Relaxed point defects in ZnCdSeS (Pmc21)

Each is one defect in a periodic cell, named by the atoms that it adds and removes. Nearby atoms may have rearranged, and its site needn't be the most stable one. Unless it was free, the lattice is the bulk crystal's, which may come from another functional.

One interstitial Cd atom (Cd17S16Se16Zn16, charge +2), relaxed in r2SCAN+rVV10:
65
Lattice="-8.1 0 6.6284 8.1 0 6.6284 0 14.113 0" pbc="T T T"
Cd 0.046 9.489 0.196
Se 0.038 2.178 2.443
Se -1.996 12.938 2.446
Se 2.03 12.891 2.471
S 2.124 5.979 2.608
S -1.991 5.944 2.745
S -0.039 9.597 2.715
Zn -2.003 1.109 3.311
Zn 2.041 1.07 3.329
Zn -0.009 11.828 3.349
Zn 4.065 11.862 3.329
Cd 0.03 4.602 3.372
Cd 4.07 4.514 3.523
Cd -4.028 4.618 3.458
Cd -2.058 8.338 3.534
Cd 1.943 8.394 3.603
Se -4.044 12.181 5.712
Se 2.067 1.164 5.771
Se 6.07 1.174 5.76
Se -6.069 1.269 5.762
Se -1.991 1.26 5.764
Se -0.001 11.909 5.793
Se 4.064 11.898 5.771
S 0.206 4.467 5.89
S 4.071 4.503 6.015
S -4.025 4.58 6.018
S -5.972 8.159 6.107
S -2.116 8.17 6.104
S 2.009 8.202 6.076
S 6.1 8.207 6.077
Zn 0.065 2.25 6.609
Zn -4.025 2.318 6.633
Zn 8.074 2.253 6.621
Cd -6.264 5.611 6.64
Cd -1.789 5.633 6.639
Cd -4.054 9.853 6.638
Zn 2.039 12.996 6.627
Zn 6.089 13.006 6.619
Zn -1.958 13.099 6.644
Zn 4.066 2.27 6.657
Zn -6.123 13.113 6.657
Cd -0.033 9.492 6.827
Cd 4.052 9.498 6.822
Cd 2.11 5.816 6.857
Cd 6.034 5.82 6.856
Cd -4.036 7.197 7.915
Se -4.038 2.152 9.073
Se -0.004 2.175 9.06
Se 4.066 2.196 9.101
Se -2.003 12.886 9.088
Se 2.022 12.927 9.08
S -2.089 5.987 9.237
S -4.047 9.541 9.257
S 0.053 9.594 9.346
S 4.054 9.626 9.349
S 2.03 5.94 9.375
Zn -2.014 1.067 9.939
Zn 2.035 1.1 9.935
Zn 4.067 11.878 9.889
Cd 0.005 4.6 9.995
Zn 0.029 11.824 9.981
Cd 2.068 8.334 10.169
Cd -1.938 8.406 10.232
Se 0.031 11.911 12.425
S -0.169 4.465 12.516

One interstitial Cd atom (Cd17S16Se16Zn16, charge +1, atomic moments summing to 0.6 μB), relaxed in r2SCAN+rVV10:
65
Lattice="-8.1 0 6.6284 8.1 0 6.6284 0 14.113 0" pbc="T T T"
Zn -0.004 2.262 0.007
Cd 0.014 9.51 0.138
Se 0.011 2.163 2.456
Se -2.003 12.919 2.461
Se 2.036 12.917 2.474
S -2.018 5.941 2.701
S 2.001 5.91 2.71
S 0.004 9.618 2.661
Zn -2.017 1.087 3.318
Zn 2.035 1.09 3.328
Zn 0.01 11.831 3.34
Zn 4.071 11.889 3.347
Cd -4.036 4.619 3.437
Cd -0.049 4.576 3.442
Cd 4.068 4.563 3.502
Cd -2.013 8.347 3.467
Cd 1.978 8.38 3.551
Se -4.035 12.078 5.746
Se -6.064 1.225 5.783
Se -1.998 1.223 5.773
Se 2.047 1.199 5.78
Se 6.075 1.194 5.776
Se 0.015 11.937 5.782
Se 4.06 11.935 5.79
S -4.034 4.522 5.972
S 0.104 4.476 5.962
S 4.066 4.511 6.004
S -6.061 8.206 5.997
S -2.019 8.206 5.996
S 2.038 8.2 6.038
S 6.082 8.201 6.039
Zn -4.027 2.302 6.63
Cd -4.041 9.701 6.643
Zn 2.036 13.029 6.635
Zn 6.082 13.026 6.638
Zn 0.027 2.262 6.653
Zn 4.064 2.288 6.657
Cd -6.181 5.704 6.703
Cd -1.888 5.705 6.701
Zn -6.098 13.063 6.657
Zn -1.972 13.064 6.652
Cd 2.071 5.804 6.813
Cd 6.059 5.806 6.815
Cd 0.006 9.507 6.765
Cd 4.058 9.512 6.787
Cd -4.035 7.165 8.045
Se -4.04 2.174 9.081
Se 0.016 2.164 9.098
Se 4.06 2.179 9.099
Se -2 12.92 9.098
Se 2.039 12.918 9.089
S -1.97 5.914 9.336
S 2.049 5.942 9.328
S -4.038 9.638 9.294
S 0.02 9.616 9.288
S 4.062 9.614 9.311
Zn 4.071 11.842 9.92
Zn -2.015 1.093 9.952
Zn 2.041 1.084 9.958
Zn 0.023 11.829 9.965
Cd 0.079 4.58 10.071
Cd 2.036 8.346 10.097
Cd -1.955 8.384 10.182
Se 0.01 11.941 12.409
S -0.075 4.48 12.588

One interstitial Zn atom (Cd16S16Se16Zn17, charge +2), relaxed in r2SCAN+rVV10:
65
Lattice="-8.1 0 6.6284 8.1 0 6.6284 0 14.113 0" pbc="T T T"
Cd 0.027 9.508 0.124
Se 0.026 2.171 2.436
Se -2.037 12.938 2.44
Se 2.025 12.869 2.428
S 2.129 5.995 2.635
S -0.091 9.653 2.637
S -1.991 5.939 2.682
Zn 2.02 1.042 3.308
Zn -2.026 1.104 3.298
Zn -4.049 11.854 3.314
Zn -0.03 11.868 3.321
Cd -4.044 4.643 3.422
Cd -0.055 4.56 3.436
Zn 4.052 11.94 3.351
Cd 4.056 4.386 3.526
Cd -2.065 8.334 3.484
Cd 1.803 8.48 3.635
Se -6.084 1.206 5.745
Se -2.008 1.209 5.749
Se 2.043 1.186 5.75
Se 6.068 1.189 5.752
Se 0.005 11.932 5.759
Se 4.05 11.908 5.765
Se -4.049 11.973 5.766
S 0.063 4.488 5.939
S -4.047 4.517 5.963
S 4.053 4.496 6.002
S -6.071 8.169 6.009
S -2.044 8.166 6.011
S 2.013 8.186 6.067
S 6.075 8.186 6.068
Zn -4.048 2.283 6.574
Zn 0.025 2.255 6.606
Cd -4.059 9.552 6.64
Zn -6.088 13.035 6.598
Zn -2.011 13.036 6.597
Zn 2.026 13.022 6.619
Zn 6.075 13.023 6.618
Zn 4.054 2.261 6.654
Cd -6.126 5.733 6.668
Cd -1.966 5.73 6.669
Cd -0.042 9.506 6.748
Cd 2.043 5.774 6.796
Cd 6.063 5.773 6.797
Cd 4.043 9.5 6.792
Zn -4.041 7.165 8.908
Se -4.049 2.086 9.025
Se -0.022 2.17 9.061
Se 4.053 2.205 9.088
Se -2.023 12.872 9.055
Se 2.038 12.935 9.068
S 2.002 5.939 9.311
S -2.114 5.993 9.266
S -4.05 9.438 9.259
S 4.049 9.627 9.304
S 0.089 9.655 9.262
Zn -2.017 1.046 9.936
Zn 2.03 1.102 9.921
Zn 0.03 11.869 9.95
Cd 0.069 4.558 10.067
Cd 2.061 8.335 10.111
Cd -1.801 8.486 10.268
Se -0.005 11.932 12.388
S -0.056 4.489 12.57
Zn -0.01 2.257 13.238

S in place of one Cd atom (Cd15S17Se16Zn16, charge +2), loosely relaxed in r2SCAN+rVV10:
64
Lattice="-8.1 0 6.6284 8.1 0 6.6284 0 14.113 0" pbc="T T T"
Cd -0.002 9.513 0.103
Se 0.001 2.195 2.4
Se -2.013 12.927 2.46
Se 2.014 12.927 2.461
S -0.002 9.628 2.635
S -1.702 5.836 2.677
S 1.688 5.83 2.679
Zn -2.024 1.095 3.334
Zn 2.026 1.097 3.335
S -0.001 4.823 3.342
Zn -4.037 11.819 3.332
Zn 0 11.849 3.342
Zn 4.039 11.817 3.331
Cd -4.026 4.534 3.512
Cd 4.047 4.524 3.518
Cd -1.987 8.462 3.561
Cd 1.983 8.464 3.565
Se -6.061 1.192 5.762
Se -2.021 1.196 5.775
Se 2.024 1.198 5.776
Se 6.062 1.192 5.761
Se -4.048 11.922 5.784
Se 0.001 11.921 5.786
Se 4.051 11.922 5.784
S -4.028 4.524 6.025
S 4.027 4.522 6.029
S -2.018 8.169 6.024
S 2.016 8.169 6.026
S 0 4.529 6.126
S -6.07 8.181 6.062
S 6.066 8.182 6.062
Zn -4.045 2.28 6.628
Zn 0.001 2.266 6.631
Zn 4.048 2.277 6.636
Cd -6.124 5.758 6.595
Cd 6.121 5.761 6.602
Zn -6.07 13.016 6.626
Zn -2.027 13.014 6.636
Zn 2.029 13.014 6.634
Zn 6.074 13.016 6.624
Cd -4.034 9.499 6.774
Cd -0.002 9.499 6.801
Cd 4.031 9.5 6.777
Cd -2.026 5.801 6.86
Cd 2.024 5.8 6.861
Se -4.06 2.166 9.078
Se -0.001 2.171 9.082
Se 4.06 2.167 9.084
Se -2.03 12.891 9.091
Se 2.034 12.893 9.089
S -4.069 9.573 9.302
S 0 9.571 9.322
S 4.065 9.574 9.304
S -2.131 5.945 9.378
S 2.136 5.943 9.379
Zn -2.021 1.064 9.932
Zn 2.02 1.067 9.933
Cd 0.002 4.654 9.938
Zn 0.004 11.808 9.952
Cd -2.034 8.363 10.163
Cd 2.031 8.359 10.163
Se 0.002 11.94 12.399
S -0.003 4.458 12.497
Zn 0.001 2.246 13.182

S in place of one Cd atom (Cd15S17Se16Zn16, charge +1, atomic moments summing to 0.7 μB), relaxed in r2SCAN+rVV10:
64
Lattice="-8.1 0 6.6284 8.1 0 6.6284 0 14.113 0" pbc="T T T"
Zn 0 2.234 0.033
Cd 0 9.497 0.127
Se 0 2.189 2.465
Se -2.03 12.914 2.474
Se 2.03 12.914 2.474
S -1.761 5.99 2.564
S 1.76 5.99 2.564
S 0 9.638 2.654
Zn -1.993 1.094 3.328
Zn 1.994 1.094 3.328
S 0 5.126 3.31
Zn -4.044 11.808 3.335
Zn 4.044 11.808 3.336
Zn 0 11.856 3.342
Cd -3.964 4.57 3.478
Cd 3.965 4.57 3.478
Cd -2.001 8.446 3.547
Cd 2 8.446 3.547
Se -6.062 1.188 5.797
Se -2.023 1.177 5.786
Se 2.024 1.177 5.786
Se 6.063 1.188 5.797
Se -4.048 11.905 5.792
Se 0 11.916 5.792
Se 4.048 11.905 5.792
S -4.006 4.511 5.997
S 4.007 4.511 5.997
S -2.016 8.146 6.021
S 2.016 8.146 6.021
S -6.075 8.185 6.024
S 6.075 8.185 6.024
S 0.001 4.451 6.144
Zn -4.034 2.272 6.646
Zn 4.035 2.272 6.646
Cd -6.11 5.745 6.555
Cd 6.111 5.745 6.555
Zn -6.067 13.01 6.643
Zn -2.029 13.009 6.646
Zn 2.03 13.009 6.645
Zn 6.067 13.01 6.643
Zn 0.001 2.232 6.676
Cd -4.033 9.473 6.769
Cd 0 9.481 6.777
Cd 4.033 9.472 6.768
Cd -1.98 5.758 6.852
Cd 1.98 5.758 6.852
Se 0 2.13 9.128
Se -4.067 2.176 9.099
Se 4.068 2.176 9.099
Se -2.034 12.897 9.106
Se 2.034 12.898 9.105
S -4.054 9.577 9.296
S 0 9.586 9.304
S 4.053 9.577 9.296
S -2.132 5.923 9.378
S 2.133 5.923 9.378
Cd 0 4.62 9.948
Zn -2.037 1.071 9.976
Zn 2.037 1.071 9.976
Zn 0 11.814 9.969
Cd -2.022 8.346 10.129
Cd 2.022 8.346 10.13
Se 0 11.932 12.416
S 0 4.432 12.504

S in place of one Zn atom (Cd16S17Se16Zn15, charge +2), loosely relaxed in r2SCAN+rVV10:
64
Lattice="-8.1 0 6.6284 8.1 0 6.6284 0 14.113 0" pbc="T T T"
Cd 0.002 9.444 0.129
Se 2.026 12.906 2.443
Se -0.018 2.187 2.455
Se -2.036 12.895 2.476
S 2.029 5.935 2.647
S -2.024 5.923 2.671
S 0.028 9.616 2.654
S 2.027 1.099 3.327
Zn -4.064 11.786 3.333
Zn -2.091 1.015 3.374
Zn -0.073 11.783 3.388
Zn 4.123 11.79 3.379
Cd -4.046 4.664 3.474
Cd 0.014 4.728 3.481
Cd 4.042 4.726 3.482
Cd -2.008 8.337 3.459
Cd 2.028 8.326 3.487
Se -6.078 1.197 5.743
Se -2.039 1.18 5.809
Se 6.092 1.176 5.809
Se -4.042 11.909 5.798
Se -0.002 11.908 5.804
Se 4.055 11.916 5.806
Se 2.024 1.21 5.93
S -4.037 4.517 6.001
S 0.006 4.526 5.977
S 4.047 4.53 5.979
S -6.076 8.182 5.978
S -2.021 8.187 5.974
S 2.025 8.173 5.994
S 6.074 8.188 5.974
Zn -4.076 2.306 6.544
Zn -6.067 13.017 6.529
Zn -2.023 12.993 6.648
Zn -0.086 2.354 6.662
Zn 4.136 2.359 6.661
Zn 2.023 12.932 6.665
Zn 6.086 12.988 6.652
Cd -6.072 5.799 6.755
Cd -2.015 5.811 6.782
Cd 2.025 5.795 6.819
Cd 6.071 5.812 6.781
Cd -4.051 9.443 6.754
Cd 0.002 9.442 6.777
Cd 4.049 9.445 6.772
Se -4.024 2.189 9.075
Se -0.016 2.208 9.106
Se 4.08 2.209 9.099
Se -2.012 12.898 9.101
Se 2.024 12.903 9.107
S -2.023 5.924 9.301
S 2.029 5.919 9.326
S -4.076 9.619 9.277
S -0.005 9.588 9.296
S 4.056 9.588 9.29
Zn 2.034 1.086 9.9
Zn -1.949 1.018 10
Zn 0.01 11.784 9.97
Cd 0.002 4.667 10.102
Cd -2.043 8.339 10.087
Cd 2.027 8.328 10.092
Se 0.005 11.908 12.427
S -0.008 4.517 12.628
Zn 0.023 2.307 13.175

Se in place of one Cd atom (Cd15S16Se17Zn16, charge +2), loosely relaxed in r2SCAN+rVV10:
64
Lattice="-8.1 0 6.6284 8.1 0 6.6284 0 14.113 0" pbc="T T T"
Cd 0.001 9.5 0.099
Se 0.002 2.194 2.458
Se -2.013 12.922 2.465
Se 2.013 12.919 2.466
S -0.002 9.609 2.629
S -1.909 5.875 2.709
S 1.894 5.863 2.718
Zn -4.044 11.814 3.329
Zn -0.001 11.822 3.344
Zn 4.046 11.812 3.329
Zn -2.07 1.071 3.353
Zn 2.07 1.067 3.353
Cd -4.087 4.567 3.488
Cd 4.09 4.559 3.489
Se 0 4.703 3.471
Cd -2.012 8.428 3.506
Cd 2.007 8.434 3.51
Se -6.08 1.202 5.778
Se -2.034 1.194 5.788
Se 2.035 1.194 5.787
Se 6.08 1.204 5.778
Se -4.049 11.93 5.783
Se 0.001 11.923 5.784
Se 4.051 11.93 5.782
S -4.043 4.509 6.006
S 0.004 4.515 5.973
S 4.044 4.51 6.005
S -6.066 8.171 6.039
S -2.01 8.193 5.991
S 2.013 8.193 5.993
S 6.067 8.174 6.035
Zn 0.001 2.206 6.637
Zn -4.061 2.276 6.647
Zn 4.06 2.277 6.649
Zn -6.074 13.015 6.633
Zn -2.024 13.001 6.644
Zn 2.025 13.001 6.643
Zn 6.075 13.017 6.631
Cd -6.097 5.771 6.7
Cd 6.097 5.776 6.701
Cd -2.067 5.834 6.799
Cd 2.071 5.834 6.801
Cd -4.039 9.499 6.759
Cd 0.001 9.504 6.797
Cd 4.042 9.501 6.761
Se -4.048 2.174 9.092
Se 0 2.203 9.081
Se 4.048 2.177 9.094
Se -2.026 12.898 9.097
Se 2.028 12.901 9.096
S -2.073 5.937 9.312
S 2.07 5.938 9.314
S -4.047 9.58 9.287
S 0 9.576 9.316
S 4.044 9.582 9.288
Zn -2.014 1.071 9.94
Zn 2.014 1.072 9.94
Cd -0.001 4.655 10.016
Zn 0.003 11.804 9.96
Cd -2.025 8.344 10.139
Cd 2.024 8.343 10.142
Se 0.001 11.936 12.406
S 0 4.509 12.555
Zn 0.001 2.299 13.199

Cd in place of one S atom (Cd17S15Se16Zn16, charge +2), relaxed in r2SCAN+rVV10:
64
Lattice="-8.1 0 6.6284 8.1 0 6.6284 0 14.113 0" pbc="T T T"
Zn -0.001 2.29 0.015
Cd 0 9.499 0.113
Se -0.001 2.177 2.498
Se -2.029 12.898 2.475
Se 2.025 12.9 2.476
S -0.001 9.613 2.636
S -2.088 5.959 2.677
S 2.082 5.958 2.678
Cd -0.004 4.698 3.033
Zn -2.029 1.059 3.297
Zn 2.026 1.062 3.297
Zn -0.002 11.813 3.332
Zn 4.055 11.812 3.319
Cd -2.029 8.387 3.422
Cd 2.027 8.385 3.421
Cd -4.069 4.613 3.458
Cd 4.065 4.614 3.457
Se -6.078 1.215 5.804
Se -2.079 1.195 5.772
Se 2.075 1.198 5.772
Se 6.077 1.215 5.804
Se -4.086 11.946 5.767
Se 4.082 11.949 5.766
Se -0.001 11.963 5.778
S -2.006 8.276 5.945
S 2.007 8.279 5.944
Cd 0.004 4.269 6.015
S -4.017 4.506 5.985
S 4.015 4.504 5.984
S -6.067 8.191 6.002
S 6.068 8.191 6.001
Zn -2.066 12.97 6.637
Zn 2.062 12.972 6.636
Zn -4.084 2.302 6.71
Zn 4.082 2.3 6.71
Cd 4.068 9.53 6.749
Zn -6.092 13.029 6.655
Zn 6.089 13.03 6.655
Cd -6.061 5.806 6.76
Cd 6.061 5.806 6.758
Cd -4.067 9.526 6.75
Cd 0 9.548 6.806
Zn -0.003 1.591 6.852
Cd -2.271 6.023 6.867
Cd 2.28 6.03 6.872
Se -4.051 2.183 9.134
Se 4.049 2.182 9.134
Se -2.024 12.909 9.09
Se 2.021 12.908 9.09
Se -0.002 2.177 9.161
S -2.014 5.933 9.329
S 2.01 5.933 9.332
S -4.03 9.603 9.268
S -0.001 9.599 9.309
S 4.029 9.603 9.267
Zn 4.041 11.811 9.948
Zn -2.053 1.054 9.986
Zn 2.05 1.054 9.986
Zn -0.002 11.816 9.97
Cd -0.003 4.651 10.114
Cd -2.025 8.363 10.124
Cd 2.023 8.363 10.125
Se -0.002 11.946 12.41
S 0 4.52 12.634

Cd in place of one S atom (Cd17S15Se16Zn16, charge +4), relaxed in r2SCAN+rVV10:
64
Lattice="-8.1 0 6.6284 8.1 0 6.6284 0 14.113 0" pbc="T T T"
Cd -0.044 9.569 0.133
Se 0.042 2.039 2.424
Se 2.024 12.849 2.402
Se -2.068 12.91 2.39
S -2.058 5.975 2.69
S -0.122 9.636 2.658
Zn -2.066 1.041 3.272
Zn -0.054 11.887 3.288
Zn 2.033 0.951 3.361
Cd -0.494 4.269 3.438
Cd -2.113 8.385 3.536
Cd -3.979 4.556 3.57
Cd 2.024 9.067 3.609
Cd 2.026 5.828 4.598
Se -6.079 1.212 5.712
Se -2.003 1.217 5.719
Se 6.059 1.221 5.722
Se 0.024 11.922 5.731
Se 4.03 11.919 5.73
Se -4.045 11.959 5.738
Se 2.02 1.177 5.769
S 0.134 4.579 5.944
S 3.915 4.583 5.946
S 2.022 8.002 5.952
S -2.025 8.197 6.017
S 6.075 8.197 6.018
S -3.969 4.488 6.105
Cd -6.076 5.786 6.231
S -6.078 8.242 6.179
Zn -4.054 2.223 6.587
Zn 0.016 2.233 6.611
Zn 4.03 2.236 6.597
Zn -6.082 13.027 6.571
Zn -2.007 13.013 6.575
Zn 2.031 12.991 6.63
Zn 6.058 13.015 6.566
Cd -0.024 9.512 6.736
Cd 4.072 9.51 6.735
Cd -1.978 5.845 6.792
Cd 6.029 5.846 6.792
Cd -4.009 9.566 6.758
Cd 2.022 5.679 7.455
Se -4.08 2.039 9.041
Se 4.055 2.227 9.037
Se -1.99 12.912 9.021
Se 0.001 2.225 9.054
Se 2.024 12.925 9.06
S 0.03 9.6 9.24
S 4.017 9.612 9.24
S -1.995 5.975 9.319
S -3.931 9.636 9.281
S 2.027 5.991 9.818
Zn -1.976 1.038 9.907
Zn 2.032 1.09 9.888
Zn 0.015 11.824 9.908
Zn 4.027 11.835 9.924
Zn -3.999 11.887 9.909
Cd -3.553 4.266 10.069
Cd -0.07 4.56 10.196
Cd -1.945 8.384 10.165
Cd 2.026 8.559 10.297
Se -0.01 11.954 12.347
S -0.083 4.489 12.729
Zn 0.003 2.226 13.223

Cd in place of one S atom (Cd17S15Se16Zn16, charge -2), loosely relaxed in r2SCAN+rVV10:
64
Lattice="-8.1 0 6.6284 8.1 0 6.6284 0 14.113 0" pbc="T T T"
Cd 0.087 9.421 0.189
Cd 2.008 6.435 2.154
Se -0.028 2.273 2.451
Se 2.01 12.932 2.478
Se -2.096 12.99 2.464
S -1.592 5.85 2.73
S -0.104 9.769 2.687
Cd -3.81 4.698 3.118
Zn 2.005 1.144 3.218
Zn -2.011 1.164 3.289
Zn 4.05 11.83 3.327
Zn -0.078 11.938 3.323
Zn -4.039 11.799 3.38
Cd -1.944 8.234 3.477
Cd 3.429 4.48 3.574
Cd 0.654 4.627 3.804
Cd 1.808 8.403 3.823
S -3.771 4.312 5.612
Se 2.03 1.231 5.726
Se -1.952 1.139 5.757
Se -6.066 1.19 5.798
Se 6.079 1.188 5.766
S -6.095 8.205 5.81
Se -4.049 11.891 5.837
Se 0.01 11.93 5.788
Se 4.041 11.954 5.797
S -2.094 8.181 6.022
S 6.109 8.179 6.025
S 4.171 4.567 6.118
S -0.064 4.581 6.275
S 2.019 8.299 6.345
Cd -5.862 5.434 6.434
Zn -3.975 2.245 6.591
Zn 4.064 2.319 6.614
Zn 8.087 2.328 6.624
Zn -6.077 13.015 6.646
Zn -2.018 12.996 6.648
Zn 6.075 13.03 6.638
Zn 2.019 13.065 6.646
Zn 0.015 2.312 6.651
Cd 2.084 5.795 6.843
Cd 6.294 5.777 6.84
Cd -4.179 9.409 6.848
Cd -0.125 9.511 6.834
Cd 4.151 9.532 6.818
Cd -2.223 5.803 6.901
Se -3.997 2.141 9.033
Se 0.022 2.132 9.097
Se 4.024 2.161 9.051
Se -2.018 12.901 9.104
Se 2.018 12.875 9.117
S 4.133 9.592 9.337
S -2.413 5.813 9.408
S 2.055 5.895 9.388
S -4.149 9.635 9.369
S -0.146 9.565 9.35
Cd -0.177 4.674 9.838
Zn -2.012 1.079 9.94
Zn 2.038 1.071 9.98
Cd 2.005 8.389 9.954
Zn -0.026 11.78 9.995
Cd -2.191 8.236 10.121
S -0.018 4.434 12.341
Se -0.008 11.906 12.443

Cd in place of one S atom (Cd17S15Se16Zn16, charge -4), relaxed in r2SCAN+rVV10:
64
Lattice="-8.1 0 6.6284 8.1 0 6.6284 0 14.113 0" pbc="T T T"
Cd 0 9.447 0.261
Se 0 2.122 2.382
S -1.897 5.744 2.465
S 1.898 5.745 2.465
Se -2.023 12.884 2.518
Se 2.023 12.884 2.518
S 0 9.56 2.762
Zn -2.035 1.09 3.371
Zn 2.035 1.091 3.371
Zn 0 4.407 3.382
Zn -4.024 11.731 3.409
Zn 4.023 11.731 3.408
Zn -0.001 11.762 3.398
Cd -3.843 4.576 3.495
Cd 3.844 4.576 3.494
Cd -1.812 7.986 3.785
Cd 1.812 7.986 3.786
Cd 0.002 6.198 5.259
Se -6.089 1.168 5.763
Se -1.956 1.232 5.794
Se 1.958 1.231 5.793
Se 6.09 1.168 5.764
Cd 0.003 3.51 5.943
Se -0.001 11.874 5.852
Se -4.076 11.97 5.856
Se 4.076 11.973 5.855
S -4.058 4.446 5.99
S 4.061 4.448 5.988
S -6.1 8.242 6.02
S 6.099 8.241 6.022
S -2.208 8.255 6.324
S 2.209 8.257 6.325
Zn -4.024 2.243 6.596
Zn 4.025 2.245 6.595
Cd -6.056 5.767 6.599
Cd 6.059 5.767 6.599
Zn -2.01 13.082 6.643
Zn 2.009 13.081 6.643
Zn -6.104 13.04 6.678
Zn 6.104 13.04 6.677
Cd 0 9.362 6.793
Cd -4.172 9.575 6.976
Cd 4.172 9.578 6.977
Cd -1.855 5.428 7.107
Cd 1.858 5.43 7.107
Se 0 2.143 8.976
Se -4.038 2.129 9.077
Se 4.039 2.128 9.076
Se -2.054 12.855 9.13
Se 2.054 12.855 9.13
S -0.001 9.573 9.366
S -4.278 9.495 9.514
S 4.279 9.495 9.515
S -2.15 5.907 9.628
S 2.151 5.906 9.629
Zn -1.959 1.097 9.926
Zn 1.959 1.098 9.924
Cd 0 4.568 9.975
Zn 0 11.795 9.978
Cd -2.103 8.366 10.112
Cd 2.102 8.366 10.11
S 0.001 4.47 12.518
Se 0 11.89 12.452
Zn 0.001 2.296 13.226

Cd in place of one S atom (Cd17S15Se16Zn16, charge +1, atomic moments summing to 0.5 μB), relaxed in r2SCAN+rVV10:
64
Lattice="-8.1 0 6.6284 8.1 0 6.6284 0 14.113 0" pbc="T T T"
Cd -0.001 9.519 0.138
Se -0.001 2.043 2.432
Se -2.039 12.873 2.451
Se 2.035 12.872 2.452
S -2.032 5.931 2.667
S 2.03 5.93 2.667
S -0.001 9.606 2.66
Cd -0.001 4.546 3.037
Zn -2.064 1.029 3.295
Zn 2.062 1.029 3.295
Zn -4.06 11.797 3.323
Zn -0.002 11.813 3.331
Zn 4.056 11.797 3.323
Cd -2.018 8.342 3.444
Cd 2.016 8.342 3.444
Cd -4.005 4.618 3.522
Cd 4.004 4.618 3.521
Se -2.123 1.131 5.755
Se 2.122 1.131 5.755
Se -6.058 1.242 5.764
Se 6.056 1.241 5.763
Se -4.085 11.924 5.77
Se 4.084 11.924 5.77
Se -0.001 11.974 5.776
Cd 0 4.321 5.886
S -3.862 4.591 6.05
S 3.861 4.59 6.049
S -6.092 8.188 6.032
S 6.09 8.188 6.032
S -2.039 8.315 5.965
S 2.036 8.315 5.965
Zn -0.001 1.775 6.628
Zn -2.07 12.955 6.65
Zn 2.069 12.955 6.649
Zn -6.072 13.054 6.63
Zn 6.071 13.054 6.629
Zn -4.057 2.37 6.672
Zn 4.056 2.369 6.672
Cd -6.005 5.774 6.746
Cd 6.004 5.774 6.746
Cd -4.098 9.517 6.779
Cd -0.002 9.548 6.776
Cd 4.095 9.516 6.779
Cd -1.933 6.048 6.958
Cd 1.934 6.048 6.958
Se 0 2.201 9.035
Se -4.053 2.203 9.109
Se 4.05 2.204 9.109
Se -2.027 12.908 9.098
Se 2.024 12.907 9.097
S -4.041 9.584 9.295
S -0.002 9.601 9.3
S 4.038 9.584 9.294
S -2.054 5.929 9.448
S 2.052 5.929 9.448
Zn -2.027 1.089 9.931
Zn 2.026 1.088 9.931
Zn -0.002 11.815 9.971
Cd -0.001 4.639 10.117
Cd -2.019 8.368 10.155
Cd 2.016 8.368 10.155
Se 0 11.964 12.414
S -0.001 4.517 12.655
Zn -0.001 2.273 13.235

Cd in place of one S atom (Cd17S15Se16Zn16, charge +3, atomic moments summing to 0.5 μB), relaxed in r2SCAN+rVV10:
64
Lattice="-8.1 0 6.6284 8.1 0 6.6284 0 14.113 0" pbc="T T T"
Cd -0.044 9.55 0.127
Se 0.026 2.061 2.439
Se -2.057 12.902 2.419
Se 2.025 12.866 2.433
S -2.035 5.958 2.683
S -0.104 9.629 2.656
Zn -2.064 1.043 3.29
Zn -0.039 11.871 3.309
Zn 2.037 0.996 3.358
Cd -0.31 4.372 3.412
Cd -3.97 4.557 3.538
Cd -2.092 8.358 3.522
Cd 2.026 8.933 3.585
Cd 2.025 5.918 4.35
Se -6.081 1.203 5.736
Se -2.002 1.214 5.738
Se 2.017 1.192 5.779
Se 6.052 1.218 5.752
Se 0.02 11.92 5.753
Se 4.033 11.92 5.756
Se -4.045 11.956 5.761
S 0.113 4.572 5.965
S 3.936 4.58 5.966
S 2.023 8.035 5.989
S -2.018 8.192 6.013
S 6.069 8.192 6.013
S -3.978 4.49 6.08
S -6.077 8.233 6.145
Cd -6.076 5.78 6.264
Zn -4.052 2.227 6.595
Zn 0.011 2.272 6.624
Zn 4.023 2.281 6.611
Zn -6.081 13.024 6.605
Zn -2.006 13.021 6.597
Zn 2.028 13.01 6.639
Zn 6.06 13.019 6.598
Cd -1.972 5.826 6.786
Cd 6.025 5.827 6.786
Cd -4.007 9.548 6.752
Cd -0.014 9.504 6.752
Cd 4.063 9.503 6.751
Cd 2.022 5.707 7.314
Se -4.068 2.068 9.048
Se 0 2.199 9.073
Se 4.052 2.206 9.055
Se -1.997 12.91 9.051
Se 2.027 12.914 9.077
S -2.017 5.958 9.312
S -3.947 9.629 9.279
S 0.022 9.596 9.265
S 4.028 9.605 9.263
S 2.026 5.954 9.717
Zn -1.992 1.051 9.935
Zn 2.032 1.083 9.912
Zn 0.015 11.819 9.934
Zn 4.036 11.828 9.943
Zn -4.013 11.872 9.933
Cd -3.738 4.371 10.042
Cd -0.079 4.558 10.163
Cd -1.962 8.357 10.151
Cd 2.028 8.486 10.246
Se -0.009 11.951 12.375
S -0.073 4.489 12.704
Zn 0 2.229 13.24
